Relaxed structures: Ti3AlB4

One point defect at a time was put into Ti3AlB4: B vacancy (8-fold site); B-on-Al antisite; Ti vacancy (12-fold site). The perfect cell has 32 atoms. Its lattice was held, and the atoms relaxed.

Ti3AlB4 (Pmmm), relaxed in PBEsol:
{"group": "Pmmm", "cell": {"a": 3.022, "b": 3.256, "c": 8.205}, "sites": [["Al", "1g", 0, 0.5, 0.5], ["B", "2r", 0, 0.5, 0.215], ["B", "2t", 0.5, 0.5, 0.1077], ["Ti", "1a", 0, 0, 0], ["Ti", "2s", 0.5, 0, 0.3042]]}

Ti3AlB4 (Pmmm), relaxed in r2SCAN+rVV10:
{"group": "Pmmm", "cell": {"a": 3.029, "b": 3.286, "c": 8.208}, "sites": [["Al", "1g", 0, 0.5, 0.5], ["B", "2r", 0, 0.5, 0.2155], ["B", "2t", 0.5, 0.5, 0.1081], ["Ti", "1a", 0, 0, 0], ["Ti", "2s", 0.5, 0, 0.3049]]}

A neutral B vacancy (8-fold site) in Ti3AlB4 (Pmmm), 32-atom cell, relaxed in r2SCAN:
{"group": "Fmm2", "cell": {"a": 6.583, "b": 12.126, "c": 16.443}, "sites": [["Al", "4a", 0, 0, 0.0002], ["Al", "4a", 0, 0, 0.502], ["Al", "8c", 0, 0.2477, 0], ["B", "4a", 0, 0, 0.1436], ["B", "4a", 0, 0, 0.6418], ["B", "4a", 0, 0, 0.8573], ["B", "8c", 0, 0.124, 0.8035], ["B", "8c", 0, 0.1249, 0.6962], ["B", "8c", 0, 0.125, 0.1971], ["B", "8c", 0, 0.1295, 0.303], ["B", "8c", 0, 0.2487, 0.8568], ["B", "8c", 0, 0.2499, 0.6418], ["Ti", "8b", 0.25, 0.25, 0.25], ["Ti", "8d", 0.247, 0, 0.2505], ["Ti", "16e", 0.2467, 0.1253, 0.4013], ["Ti", "16e", 0.2492, 0.1253, 0.0985]]}

A neutral B vacancy (8-fold site) in Ti3AlB4 (Pmmm), 32-atom cell, relaxed in PBEsol:
{"group": "Fmm2", "cell": {"a": 6.513, "b": 12.088, "c": 16.411}, "sites": [["Al", "4a", 0, 0, 0.4998], ["Al", "4a", 0, 0, 0.9984], ["Al", "8c", 0, 0.2479, 0.5], ["B", "4a", 0, 0, 0.3564], ["B", "4a", 0, 0, 0.6428], ["B", "4a", 0, 0, 0.858], ["B", "8c", 0, 0.1242, 0.6965], ["B", "8c", 0, 0.1249, 0.8037], ["B", "8c", 0, 0.1249, 0.3028], ["B", "8c", 0, 0.1289, 0.197], ["B", "8c", 0, 0.2489, 0.6432], ["B", "8c", 0, 0.25, 0.8579], ["Ti", "8b", 0.25, 0.25, 0.25], ["Ti", "8d", 0.2478, 0, 0.2497], ["Ti", "16e", 0.2468, 0.1252, 0.0987], ["Ti", "16e", 0.2493, 0.1254, 0.4014]]}

A neutral B vacancy (8-fold site) in Ti3AlB4 (Pmmm), 32-atom cell, relaxed in r2SCAN+rVV10:
{"group": "Fmm2", "cell": {"a": 6.572, "b": 12.114, "c": 16.415}, "sites": [["Al", "4a", 0, 0, 0.4998], ["Al", "4a", 0, 0, 0.9982], ["Al", "8c", 0, 0.2477, 0.5], ["B", "4a", 0, 0, 0.3565], ["B", "4a", 0, 0, 0.6426], ["B", "4a", 0, 0, 0.8583], ["B", "8c", 0, 0.1241, 0.6964], ["B", "8c", 0, 0.1249, 0.8038], ["B", "8c", 0, 0.125, 0.3029], ["B", "8c", 0, 0.1293, 0.1969], ["B", "8c", 0, 0.2487, 0.6431], ["B", "8c", 0, 0.2499, 0.8583], ["Ti", "8b", 0.25, 0.25, 0.25], ["Ti", "8d", 0.247, 0, 0.2495], ["Ti", "16e", 0.2467, 0.1252, 0.0985], ["Ti", "16e", 0.2492, 0.1253, 0.4016]]}

A neutral B-on-Al antisite in Ti3AlB4 (Pmmm), 32-atom cell, relaxed in r2SCAN:
{"group": "Fmmm", "cell": {"a": 6.583, "b": 12.126, "c": 16.443}, "sites": [["Al", "4a", 0, 0, 0], ["Al", "8h", 0, 0.2418, 0], ["B", "4b", 0, 0, 0.5], ["B", "8i", 0, 0, 0.1411], ["B", "8i", 0, 0, 0.3567], ["B", "16m", 0, 0.125, 0.1946], ["B", "16m", 0, 0.1254, 0.3039], ["B", "16m", 0, 0.2495, 0.141], ["Ti", "8d", 0.25, 0, 0.25], ["Ti", "8f", 0.25, 0.25, 0.25], ["Ti", "32p", 0.2413, 0.1217, 0.4057]]}

A neutral B-on-Al antisite in Ti3AlB4 (Pmmm), 32-atom cell, relaxed in PBEsol:
{"group": "Fmmm", "cell": {"a": 6.513, "b": 12.088, "c": 16.411}, "sites": [["Al", "4b", 0, 0, 0.5], ["Al", "8h", 0, 0.243, 0.5], ["B", "4a", 0, 0, 0], ["B", "8i", 0, 0, 0.1429], ["B", "8i", 0, 0, 0.3589], ["B", "16m", 0, 0.125, 0.3052], ["B", "16m", 0, 0.1254, 0.1962], ["B", "16m", 0, 0.2495, 0.3589], ["Ti", "8d", 0.25, 0, 0.25], ["Ti", "8f", 0.25, 0.25, 0.25], ["Ti", "32p", 0.2418, 0.1218, 0.0945]]}

A neutral B-on-Al antisite in Ti3AlB4 (Pmmm), 32-atom cell, relaxed in r2SCAN+rVV10:
{"group": "Fmmm", "cell": {"a": 6.572, "b": 12.114, "c": 16.415}, "sites": [["Al", "4b", 0, 0, 0.5], ["Al", "8h", 0, 0.2417, 0.5], ["B", "4a", 0, 0, 0], ["B", "8i", 0, 0, 0.143], ["B", "8i", 0, 0, 0.3591], ["B", "16m", 0, 0.125, 0.3054], ["B", "16m", 0, 0.1254, 0.1961], ["B", "16m", 0, 0.2495, 0.3591], ["Ti", "8d", 0.25, 0, 0.25], ["Ti", "8f", 0.25, 0.25, 0.25], ["Ti", "32p", 0.2413, 0.1217, 0.0941]]}

A neutral Ti vacancy (12-fold site) in Ti3AlB4 (Pmmm), 32-atom cell, relaxed in r2SCAN:
{"group": "Fmmm", "cell": {"a": 6.583, "b": 12.126, "c": 16.443}, "sites": [["Al", "8d", 0.25, 0, 0.25], ["Al", "8f", 0.25, 0.25, 0.25], ["B", "16j", 0.25, 0.25, 0.1071], ["B", "16n", 0.2479, 0, 0.1061], ["B", "32p", 0.2499, 0.1249, 0.4468], ["Ti", "4b", 0, 0, 0.5], ["Ti", "8h", 0, 0.2485, 0], ["Ti", "16m", 0, 0.1221, 0.15], ["Ti", "16m", 0, 0.1259, 0.3482]]}

A neutral Ti vacancy (12-fold site) in Ti3AlB4 (Pmmm), 32-atom cell, relaxed in PBEsol:
{"group": "Fmmm", "cell": {"a": 6.513, "b": 12.088, "c": 16.411}, "sites": [["Al", "8d", 0.25, 0, 0.25], ["Al", "8f", 0.25, 0.25, 0.25], ["B", "16j", 0.25, 0.25, 0.107], ["B", "16n", 0.2478, 0, 0.1061], ["B", "32p", 0.2498, 0.1249, 0.0531], ["Ti", "4b", 0, 0, 0.5], ["Ti", "8h", 0, 0.2489, 0], ["Ti", "16m", 0, 0.1223, 0.1502], ["Ti", "16m", 0, 0.1258, 0.3484]]}

A neutral Ti vacancy (12-fold site) in Ti3AlB4 (Pmmm), 32-atom cell, relaxed in r2SCAN+rVV10:
{"group": "Fmmm", "cell": {"a": 6.572, "b": 12.114, "c": 16.415}, "sites": [["Al", "8d", 0.25, 0, 0.25], ["Al", "8f", 0.25, 0.25, 0.25], ["B", "16j", 0.25, 0.25, 0.1072], ["B", "16n", 0.2477, 0, 0.1062], ["B", "32p", 0.2499, 0.1249, 0.0532], ["Ti", "4b", 0, 0, 0.5], ["Ti", "8h", 0, 0.2486, 0], ["Ti", "16m", 0, 0.1222, 0.1502], ["Ti", "16m", 0, 0.1259, 0.3481]]}
